Relaxed structures from a DFT study of the aqueous equilibrium [Ni(H2O)6]²⁺ + P2O7⁴⁻ ⇌ [Ni(P2O7)(H2O)4]²⁻ + 2 H2O; ligand, in any protonation state: pyrophosphate

They can include metastable forms and fragments. Learned potentials proposed many of the starting structures.

A dissolved species (8 H, 1 Ni, 11 O and 2 P atoms, charge -2, triplet), relaxed in B3LYP-D4 in a continuum of water:
22
pbc="F F F"
Ni 0.534 -0.373 0.226
O 0.042 0.405 -1.599
P -0.691 1.76 -1.664
O 0.041 2.814 -0.833
O -1.041 2.186 -3.065
O -2.136 1.51 -0.915
P -2.451 0.464 0.317
O -1.14 0.38 1.124
O -2.774 -0.879 -0.338
O -3.588 1.088 1.083
O -0.502 -2.141 -0.306
O 2.346 -1.135 -0.584
O 1.114 -1.299 2.051
O 1.55 1.409 0.751
H 2.457 1.41 0.41
H 2.374 -0.951 -1.537
H -0.501 -2.783 0.42
H 1.925 -0.918 2.426
H -1.446 -1.774 -0.347
H 0.431 -1.142 2.724
H 2.415 -2.101 -0.514
H 1.039 2.068 0.173

A dissolved species (10 H, 1 Ni, 12 O and 2 P atoms, charge -2, triplet), relaxed in B3LYP-D4 in a continuum of water:
25
pbc="F F F"
Ni -1.019 -0.122 -0.164
O 1.517 1.837 1.754
P 2.602 1.517 0.722
O 2.184 1.947 -0.687
O 3.983 1.981 1.121
O 2.744 -0.13 0.673
P 1.729 -1.407 0.606
O 0.356 -0.917 1.099
O 1.636 -1.811 -0.874
O 2.344 -2.452 1.501
O -2.519 -0.832 1.155
O -0.891 1.684 0.856
O -2.592 0.654 -1.349
O 0.323 0.455 -1.659
O -1.035 -1.993 -1.205
H 0.989 1.133 -1.301
H -0.056 -2.174 -1.158
H 0.064 1.772 1.216
H -2.307 0.783 -2.268
H -3.024 -0.112 1.568
H -3.361 0.064 -1.404
H -1.026 2.45 0.279
H -2.074 -1.279 1.894
H 0.882 -0.357 -1.702
H -1.452 -2.689 -0.674

A dissolved species (8 H, 1 Ni, 11 O and 2 P atoms, charge -2, triplet), relaxed in B3LYP-D4 in a continuum of water:
22
pbc="F F F"
Ni 0.151 0.514 0.426
O 1.464 -0.281 -0.923
P 1.333 -1.764 -1.32
O 2.326 -2.198 -2.367
O 1.279 -2.655 -0.078
O -0.14 -1.895 -2.044
P -1.482 -0.989 -1.739
O -1.403 -0.637 -0.24
O -2.646 -1.88 -2.088
O -1.353 0.268 -2.6
O 1.688 1.762 1.213
O 0.701 -0.978 1.819
O -1.191 1.406 1.815
O -0.309 2.018 -0.986
H 2.085 1.378 2.012
H 1.375 2.64 1.485
H -0.071 -1.283 2.319
H 0.929 -1.731 1.178
H -0.933 1.286 2.744
H -2.055 0.969 1.735
H -1.006 2.607 -0.662
H -0.745 1.444 -1.699

A dissolved species (8 H, 1 Ni, 11 O and 2 P atoms, charge -2, triplet), relaxed in B3LYP-D4 in a continuum of water:
22
pbc="F F F"
Ni 0.483 -0.303 0.376
O 0.11 0.447 -1.491
P -0.685 1.761 -1.622
O -0.088 2.848 -0.728
O -0.928 2.175 -3.05
O -2.176 1.43 -1.009
P -2.54 0.386 0.213
O -1.296 0.371 1.122
O -2.748 -0.98 -0.443
O -3.764 0.964 0.874
O -0.442 -2.135 -0.13
O 2.365 -0.982 -0.347
O 0.99 -1.134 2.271
O 1.366 1.523 0.971
H 2.295 1.572 0.702
H 2.419 -0.786 -1.297
H -1.383 -1.804 -0.315
H 0.863 -2.097 2.288
H -0.11 -2.468 -0.977
H 1.919 -0.999 2.517
H 2.483 -1.944 -0.28
H 0.867 2.154 0.353

A dissolved species (8 H, 1 Ni, 11 O and 2 P atoms, charge -2, triplet), relaxed in B3LYP-D4 in a continuum of water:
22
pbc="F F F"
Ni -0.551 0.483 -0.095
O 0.791 -0.375 -1.374
P 1.261 -1.819 -1.112
O 0.065 -2.755 -0.938
O 2.304 -2.299 -2.087
O 2.024 -1.774 0.346
P 1.702 -0.783 1.621
O 2.514 0.49 1.387
O 0.191 -0.489 1.539
O 2.092 -1.572 2.843
O -1.895 -1.114 -0.455
O 0.791 2.083 0.259
O -2.017 1.401 1.14
O -1.38 1.582 -1.715
H -1.229 -1.857 -0.632
H -2.359 -1.368 0.358
H 1.554 1.571 0.685
H 1.143 2.429 -0.575
H -1.882 1.108 2.056
H -1.918 2.367 1.173
H -0.9 1.357 -2.529
H -2.302 1.332 -1.894

A dissolved species (10 H, 1 Ni, 12 O and 2 P atoms, charge -2, triplet), relaxed in B3LYP-D4 in a continuum of water:
25
pbc="F F F"
Ni -0.856 -0.429 -0.439
O 1.527 2.527 0.244
P 2.672 1.513 0.188
O 2.64 0.695 -1.106
O 4.027 2.102 0.505
O 2.406 0.454 1.429
P 1.364 -0.763 1.751
O 0.802 -1.243 0.401
O 2.186 -1.808 2.46
O 0.234 -0.159 2.597
O -1.91 -1.168 1.262
O -0.764 1.395 0.584
O -2.655 0.266 -1.31
O 0.291 0.221 -2.04
O -1.231 -2.241 -1.485
H 1.231 0.43 -1.689
H -1.6 -2.915 -0.892
H 0.091 1.895 0.359
H -2.725 0.089 -2.263
H -1.26 -0.888 1.963
H -2.741 1.229 -1.222
H -0.56 1.061 1.491
H -2.727 -0.682 1.453
H -0.037 1.048 -2.423
H -0.404 -2.628 -1.816

A dissolved species (8 H, 1 Ni, 11 O and 2 P atoms, charge -2, triplet), relaxed in B3LYP-D4 in a continuum of water:
22
pbc="F F F"
Ni -0.727 -0.043 0.092
O 0.865 -0.994 0.95
P 2.045 -1.436 0.063
O 1.551 -2.265 -1.123
O 3.18 -2.053 0.838
O 2.662 -0.048 -0.572
P 1.851 1.336 -0.942
O 2.608 1.945 -2.093
O 0.424 0.886 -1.315
O 1.836 2.176 0.335
O -2.422 0.902 -0.778
O -0.463 1.603 1.401
O -0.993 -1.709 -1.184
O -2.06 -0.951 1.48
H -3.083 1.18 -0.124
H -2.14 1.724 -1.212
H -0.334 1.291 2.31
H 0.451 1.913 1.091
H -0.03 -2.01 -1.277
H -1.264 -1.423 -2.069
H -1.614 -1.677 1.945
H -2.344 -0.345 2.184

A dissolved species (8 H, 1 Ni, 11 O and 2 P atoms, charge -2, triplet), relaxed in B3LYP-D4 in a continuum of water:
22
pbc="F F F"
Ni -0.212 -0.648 -0.047
O 1.434 0.537 -0.301
P 1.547 1.84 0.515
O 1.319 1.569 2.003
O 2.782 2.641 0.198
O 0.286 2.774 0.02
P -1.199 2.261 -0.477
O -1.08 2.008 -1.981
O -1.451 0.943 0.279
O -2.146 3.367 -0.092
O -0.638 -0.55 -2.112
O 1.052 -2.327 -0.393
O 0.121 -0.735 2.041
O -1.846 -1.995 0.179
H -0.806 0.446 -2.202
H 0.158 -0.729 -2.637
H 1.969 -2.007 -0.406
H 1.027 -2.987 0.319
H 0.765 -1.423 2.27
H 0.607 0.147 2.162
H -1.894 -2.367 1.074
H -1.796 -2.764 -0.412

A dissolved species with 12 outer waters (32 H, 1 Ni, 23 O and 2 P atoms, charge -2, triplet), relaxed in B3LYP-D4 in a continuum of water:
58
pbc="F F F"
Ni 1.41 -0.821 0.507
O 1.158 -0.083 -1.391
P 0.846 1.395 -1.664
O 1.895 2.309 -1.053
O 0.493 1.67 -3.11
O -0.542 1.693 -0.856
P -1.261 0.813 0.294
O -0.125 0.376 1.248
O -1.877 -0.403 -0.399
O -2.253 1.745 0.943
O -0.06 -2.29 0.053
O 2.968 -2.051 -0.22
O 1.746 -1.679 2.39
O 2.818 0.71 0.906
H 3.717 0.405 0.71
H 2.851 -2.177 -1.194
H -0.36 -2.703 0.893
H 1.811 -1.004 3.084
H -0.813 -1.686 -0.208
H 0.962 -2.227 2.634
H 2.947 -2.941 0.164
H 2.611 1.4 0.214
O 0.976 4.214 0.683
H 0.98 3.657 1.493
H 1.313 3.59 -0.006
O -1.8 -0.183 -3.2
H -1.061 0.448 -3.308
H -1.873 -0.288 -2.224
O 1.559 -0.077 -4.997
H 1.828 -0.838 -4.447
H 1.185 0.559 -4.343
O 2.212 -1.996 -2.886
H 1.775 -1.224 -2.439
H 1.541 -2.713 -2.809
O -3.332 -2.077 1.215
H -2.61 -2.519 1.694
H -2.857 -1.482 0.583
O -1.187 -0.478 3.664
H -0.74 -0.133 2.855
H -2.125 -0.215 3.525
O -3.753 0.264 2.764
H -3.768 -0.591 2.279
H -3.301 0.871 2.13
O -0.722 -2.916 2.679
H -0.873 -3.669 3.269
H -1.005 -2.095 3.171
O -1.716 4.35 -0.035
H -2.005 3.471 0.296
H -0.764 4.378 0.228
O 0.221 -3.834 -2.225
H 0.108 -3.373 -1.361
H 0.542 -4.72 -1.997
O 1.108 2.288 2.747
H 2.024 2.022 2.566
H 0.593 1.619 2.231
O -1.284 3.981 -2.868
H -0.705 3.2 -2.976
H -1.429 4.057 -1.899

A dissolved species with 12 outer waters (32 H, 1 Ni, 23 O and 2 P atoms, charge -2, triplet), relaxed in B3LYP-D4 in a continuum of water:
58
pbc="F F F"
Ni 1.842 -0.644 0.642
O 0.92 -0.067 -1.134
P -0.031 1.139 -1.175
O 0.653 2.396 -0.649
O -0.688 1.304 -2.534
O -1.248 0.797 -0.154
P -1.207 -0.224 1.123
O 0.192 -0.094 1.723
O -1.459 -1.627 0.568
O -2.302 0.27 2.047
O 1.05 -2.571 0.29
O 3.649 -1.165 -0.32
O 2.722 -1.281 2.457
O 2.586 1.322 0.898
H 3.439 1.446 0.454
H 3.637 -0.81 -1.244
H 1.185 -3.108 1.101
H 2.256 -2.101 2.757
H 0.077 -2.365 0.296
H 3.652 -1.535 2.349
H 3.73 -2.127 -0.412
H 1.937 1.866 0.375
O -2.49 -1.997 -1.933
H -1.755 -1.828 -2.561
H -2.104 -1.855 -1.033
O 3.109 0.101 -2.641
H 3.058 -0.318 -3.513
H 2.2 0.03 -2.243
O -1.88 2.681 3.152
H -1.262 2.526 3.882
H -2.037 1.78 2.759
O -0.52 4.113 1.151
H -0.982 3.58 1.835
H -0.138 3.459 0.521
O 2.839 2.917 -2.338
H 2.095 2.833 -1.7
H 3.093 1.985 -2.504
O -1.444 -3.258 2.843
H -1.783 -2.596 3.49
H -1.495 -2.775 1.984
O 0.791 2.778 -4.355
H 0.21 2.255 -3.755
H 1.576 2.944 -3.791
O -3.362 0.59 -2.573
H -2.445 0.949 -2.592
H -3.213 -0.353 -2.327
O -0.58 -1.125 -3.831
H 0.318 -1.46 -3.685
H -0.578 -0.228 -3.415
O -2.453 -1.138 4.362
H -2.41 -0.57 3.548
H -1.796 -0.761 4.965
O 1.229 -3.509 2.9
H 0.236 -3.449 2.991
H 1.493 -4.361 3.275
O -4.56 1.781 -0.404
H -5.414 2.102 -0.728
H -4.14 1.353 -1.192
